Relaxed structures from a DFT study of atomic Cl adsorbed on Si-terminated tetragonal MoSi2(112) precovered with 3.2 Cl per nm²

They can include metastable forms and reference structures, such as a clean host or a free molecule. Learned potentials proposed many of the starting structures, and made any amorphous part.

A slab (Cl4Mo24Si60), relaxed in rev-vdW-DF2 with the first 48 atoms held:
88
Lattice="12.8556 0 0 -3.222 9.6417 0 0 0 25" pbc="T T F"
Si 3.178 3.18 6
Si 9.606 3.18 6
Si -0.039 6.394 6
Si 6.389 6.394 6
Si 3.172 9.608 6
Si 9.6 9.608 6
Si 5.609 2.397 6.673
Si 12.036 2.397 6.673
Si 2.392 5.611 6.673
Si 8.82 5.611 6.673
Si -0.825 8.825 6.673
Si 5.603 8.825 6.673
Mo 1.581 1.583 7.321
Mo 8.009 1.583 7.321
Mo 4.793 4.797 7.321
Mo 11.22 4.797 7.321
Mo 1.576 8.011 7.321
Mo 8.004 8.011 7.321
Si 3.982 0.769 7.968
Si 10.41 0.769 7.968
Si 0.765 3.983 7.968
Si 7.193 3.983 7.968
Si 3.977 7.197 7.968
Si 10.404 7.197 7.968
Si 3.196 3.199 8.641
Si 9.624 3.199 8.641
Si -0.02 6.413 8.641
Si 6.407 6.413 8.641
Si 3.191 9.627 8.641
Si 9.619 9.627 8.641
Mo 5.597 2.385 9.289
Mo 12.024 2.385 9.289
Mo 2.38 5.599 9.289
Mo 8.808 5.599 9.289
Mo -0.836 8.813 9.289
Mo 5.591 8.813 9.289
Si 1.57 1.571 9.937
Si 7.997 1.571 9.937
Si 4.781 4.785 9.937
Si 11.209 4.785 9.937
Si 1.564 7.999 9.937
Si 7.992 7.999 9.937
Si 4 0.787 10.609
Si 10.428 0.787 10.609
Si 0.784 4.001 10.609
Si 7.212 4.001 10.609
Si 3.995 7.215 10.609
Si 10.423 7.215 10.609
Mo 3.198 3.193 11.254
Mo 9.625 3.193 11.254
Mo -0.022 6.412 11.252
Mo 6.406 6.412 11.252
Mo 3.183 9.624 11.252
Mo 9.611 9.624 11.252
Si -0.817 8.83 11.844
Si 5.611 8.83 11.844
Si 5.61 2.402 11.851
Si 12.038 2.402 11.851
Si 2.396 5.617 11.852
Si 8.824 5.617 11.852
Si 1.584 7.998 12.748
Si 8.012 7.998 12.748
Si 1.569 1.583 12.753
Si 7.997 1.583 12.753
Si 4.789 4.79 12.776
Si 11.217 4.79 12.776
Mo 0.793 4.006 13.128
Mo 7.221 4.006 13.128
Mo 4.011 7.225 13.149
Mo 10.438 7.226 13.149
Mo 4.017 0.805 13.166
Mo 10.444 0.805 13.165
Si 3.175 3.171 13.845
Si 9.603 3.171 13.845
Si 3.169 9.611 13.848
Si 9.596 9.611 13.848
Si -0.016 6.362 13.851
Si 6.412 6.362 13.851
Si -0.764 8.836 14.299
Si 5.663 8.836 14.299
Si -0.733 2.432 14.464
Si 5.695 2.432 14.464
Si 2.486 5.594 14.453
Si 8.914 5.594 14.453
Cl 2.491 5.638 16.547
Cl 8.919 5.638 16.547
Cl -0.739 2.445 16.556
Cl 5.689 2.445 16.556

A slab (Cl4Mo24Si60), relaxed in rev-vdW-DF2 with the first 48 atoms held:
88
Lattice="12.8556 0 0 -3.222 9.6417 0 0 0 25" pbc="T T F"
Si 3.178 3.18 6
Si 9.606 3.18 6
Si -0.039 6.394 6
Si 6.389 6.394 6
Si 3.172 9.608 6
Si 9.6 9.608 6
Si 5.609 2.397 6.673
Si 12.036 2.397 6.673
Si 2.392 5.611 6.673
Si 8.82 5.611 6.673
Si -0.825 8.825 6.673
Si 5.603 8.825 6.673
Mo 1.581 1.583 7.321
Mo 8.009 1.583 7.321
Mo 4.793 4.797 7.321
Mo 11.22 4.797 7.321
Mo 1.576 8.011 7.321
Mo 8.004 8.011 7.321
Si 3.982 0.769 7.968
Si 10.41 0.769 7.968
Si 0.765 3.983 7.968
Si 7.193 3.983 7.968
Si 3.977 7.197 7.968
Si 10.404 7.197 7.968
Si 3.196 3.199 8.641
Si 9.624 3.199 8.641
Si -0.02 6.413 8.641
Si 6.407 6.413 8.641
Si 3.191 9.627 8.641
Si 9.619 9.627 8.641
Mo 5.597 2.385 9.289
Mo 12.024 2.385 9.289
Mo 2.38 5.599 9.289
Mo 8.808 5.599 9.289
Mo -0.836 8.813 9.289
Mo 5.591 8.813 9.289
Si 1.57 1.571 9.937
Si 7.997 1.571 9.937
Si 4.781 4.785 9.937
Si 11.209 4.785 9.937
Si 1.564 7.999 9.937
Si 7.992 7.999 9.937
Si 4 0.787 10.609
Si 10.428 0.787 10.609
Si 0.784 4.001 10.609
Si 7.212 4.001 10.609
Si 3.995 7.215 10.609
Si 10.423 7.215 10.609
Mo 3.197 3.2 11.251
Mo 9.623 3.191 11.253
Mo -0.028 6.414 11.252
Mo 6.406 6.41 11.253
Mo 3.191 9.624 11.251
Mo 9.613 9.621 11.256
Si 8.823 5.621 11.845
Si 5.609 8.829 11.846
Si 5.611 2.402 11.853
Si 12.038 2.404 11.855
Si 2.4 5.615 11.852
Si -0.817 8.827 11.852
Si 8.004 8.007 12.732
Si 1.58 1.575 12.769
Si 7.995 1.587 12.751
Si 4.785 4.791 12.78
Si 11.23 4.782 12.751
Si 1.569 8.002 12.774
Mo 4.008 0.795 13.129
Mo 0.797 4.008 13.129
Mo 7.223 4.011 13.145
Mo 4.004 7.226 13.148
Mo 10.447 0.804 13.164
Mo -2.41 7.234 13.165
Si 3.167 3.172 13.848
Si -0.034 6.383 13.843
Si 9.615 9.6 13.842
Si 9.626 3.149 13.852
Si 6.395 6.383 13.857
Si 3.145 9.619 13.85
Si 8.934 5.581 14.299
Si 5.625 8.868 14.301
Si -0.657 2.373 14.467
Si 5.623 2.45 14.45
Si 2.418 5.657 14.455
Si -0.745 8.876 14.469
Cl 5.672 2.469 16.544
Cl 2.445 5.676 16.547
Cl -0.703 2.402 16.56
Cl -0.755 8.867 16.56

A slab (Cl5Mo24Si60), relaxed in rev-vdW-DF2 with the first 48 atoms held:
89
Lattice="12.8556 0 0 -3.222 9.6417 0 0 0 25" pbc="T T F"
Si 3.178 3.18 6
Si 9.606 3.18 6
Si -0.039 6.394 6
Si 6.389 6.394 6
Si 3.172 9.608 6
Si 9.6 9.608 6
Si 5.609 2.397 6.673
Si 12.036 2.397 6.673
Si 2.392 5.611 6.673
Si 8.82 5.611 6.673
Si -0.825 8.825 6.673
Si 5.603 8.825 6.673
Mo 1.581 1.583 7.321
Mo 8.009 1.583 7.321
Mo 4.793 4.797 7.321
Mo 11.22 4.797 7.321
Mo 1.576 8.011 7.321
Mo 8.004 8.011 7.321
Si 3.982 0.769 7.968
Si 10.41 0.769 7.968
Si 0.765 3.983 7.968
Si 7.193 3.983 7.968
Si 3.977 7.197 7.968
Si 10.404 7.197 7.968
Si 3.196 3.199 8.641
Si 9.624 3.199 8.641
Si -0.02 6.413 8.641
Si 6.407 6.413 8.641
Si 3.191 9.627 8.641
Si 9.619 9.627 8.641
Mo 5.597 2.385 9.289
Mo 12.024 2.385 9.289
Mo 2.38 5.599 9.289
Mo 8.808 5.599 9.289
Mo -0.836 8.813 9.289
Mo 5.591 8.813 9.289
Si 1.57 1.571 9.937
Si 7.997 1.571 9.937
Si 4.781 4.785 9.937
Si 11.209 4.785 9.937
Si 1.564 7.999 9.937
Si 7.992 7.999 9.937
Si 4 0.787 10.609
Si 10.428 0.787 10.609
Si 0.784 4.001 10.609
Si 7.212 4.001 10.609
Si 3.995 7.215 10.609
Si 10.423 7.215 10.609
Mo 9.625 3.199 11.249
Mo 9.619 9.628 11.25
Mo 3.194 3.199 11.252
Mo -0.02 6.41 11.25
Mo 6.399 6.414 11.251
Mo 3.192 9.62 11.252
Si 2.399 5.617 11.847
Si 5.614 2.405 11.858
Si 12.041 2.402 11.856
Si 8.829 5.616 11.857
Si -0.821 8.83 11.858
Si 5.607 8.829 11.856
Si 4.799 4.786 12.749
Si 1.572 1.578 12.774
Si 8.005 1.576 12.773
Si 11.213 4.791 12.773
Si 1.563 8.015 12.751
Si 7.996 8.002 12.772
Mo 4.01 0.796 13.129
Mo 10.437 0.795 13.129
Mo 7.226 4.011 13.129
Mo 10.43 7.225 13.129
Mo 0.795 4.012 13.151
Mo 4.014 7.233 13.167
Si 3.195 3.149 13.849
Si 9.592 3.175 13.843
Si -0.069 6.408 13.849
Si 6.394 6.38 13.842
Si 3.164 9.604 13.843
Si 9.587 9.598 13.844
Si 2.429 5.641 14.3
Si -0.799 2.442 14.456
Si 5.706 2.406 14.464
Si 8.857 5.675 14.467
Si -0.81 8.901 14.461
Si 5.685 8.87 14.471
Cl -0.769 2.464 16.546
Cl 5.686 2.429 16.554
Cl 8.863 5.671 16.556
Cl -0.783 8.909 16.551
Cl 5.666 8.871 16.559

A slab (Cl5Mo24Si60), relaxed in rev-vdW-DF2 with the first 48 atoms held:
89
Lattice="12.8556 0 0 -3.222 9.6417 0 0 0 25" pbc="T T F"
Si 3.178 3.18 6
Si 9.606 3.18 6
Si -0.039 6.394 6
Si 6.389 6.394 6
Si 3.172 9.608 6
Si 9.6 9.608 6
Si 5.609 2.397 6.673
Si 12.036 2.397 6.673
Si 2.392 5.611 6.673
Si 8.82 5.611 6.673
Si -0.825 8.825 6.673
Si 5.603 8.825 6.673
Mo 1.581 1.583 7.321
Mo 8.009 1.583 7.321
Mo 4.793 4.797 7.321
Mo 11.22 4.797 7.321
Mo 1.576 8.011 7.321
Mo 8.004 8.011 7.321
Si 3.982 0.769 7.968
Si 10.41 0.769 7.968
Si 0.765 3.983 7.968
Si 7.193 3.983 7.968
Si 3.977 7.197 7.968
Si 10.404 7.197 7.968
Si 3.196 3.199 8.641
Si 9.624 3.199 8.641
Si -0.02 6.413 8.641
Si 6.407 6.413 8.641
Si 3.191 9.627 8.641
Si 9.619 9.627 8.641
Mo 5.597 2.385 9.289
Mo 12.024 2.385 9.289
Mo 2.38 5.599 9.289
Mo 8.808 5.599 9.289
Mo -0.836 8.813 9.289
Mo 5.591 8.813 9.289
Si 1.57 1.571 9.937
Si 7.997 1.571 9.937
Si 4.781 4.785 9.937
Si 11.209 4.785 9.937
Si 1.564 7.999 9.937
Si 7.992 7.999 9.937
Si 4 0.787 10.609
Si 10.428 0.787 10.609
Si 0.784 4.001 10.609
Si 7.212 4.001 10.609
Si 3.995 7.215 10.609
Si 10.423 7.215 10.609
Mo 3.189 3.193 11.249
Mo 9.626 3.198 11.249
Mo 3.183 9.63 11.25
Mo 9.612 9.619 11.243
Mo -0.022 6.405 11.255
Mo 6.407 6.412 11.255
Si 12.011 2.407 11.837
Si -0.813 8.799 11.837
Si 5.616 2.404 11.853
Si 2.4 5.619 11.855
Si 8.822 5.619 11.865
Si 5.615 8.825 11.863
Si 1.594 1.601 12.628
Si 8.023 8.032 12.703
Si 7.997 1.574 12.775
Si 4.785 4.795 12.816
Si 11.209 4.794 12.782
Si 1.569 8.003 12.774
Mo 7.22 4.005 13.121
Mo 4.001 7.227 13.124
Mo 4.012 0.815 13.161
Mo 10.439 0.796 13.153
Mo 0.811 4.01 13.158
Mo 10.431 7.231 13.154
Si 3.174 3.193 13.839
Si 9.595 3.155 13.85
Si 6.393 6.404 13.844
Si 3.155 9.608 13.837
Si -0.061 6.397 13.861
Si -0.553 2.209 14.223
Si -1.025 9.116 14.22
Si 9.353 9.368 14.359
Si 5.635 2.503 14.467
Si 8.88 5.592 14.471
Si 2.403 5.721 14.463
Si 5.57 8.92 14.476
Cl 9.101 9.11 16.443
Cl 5.618 2.508 16.555
Cl 8.904 5.49 16.558
Cl 2.438 5.695 16.553
Cl 5.47 8.915 16.561
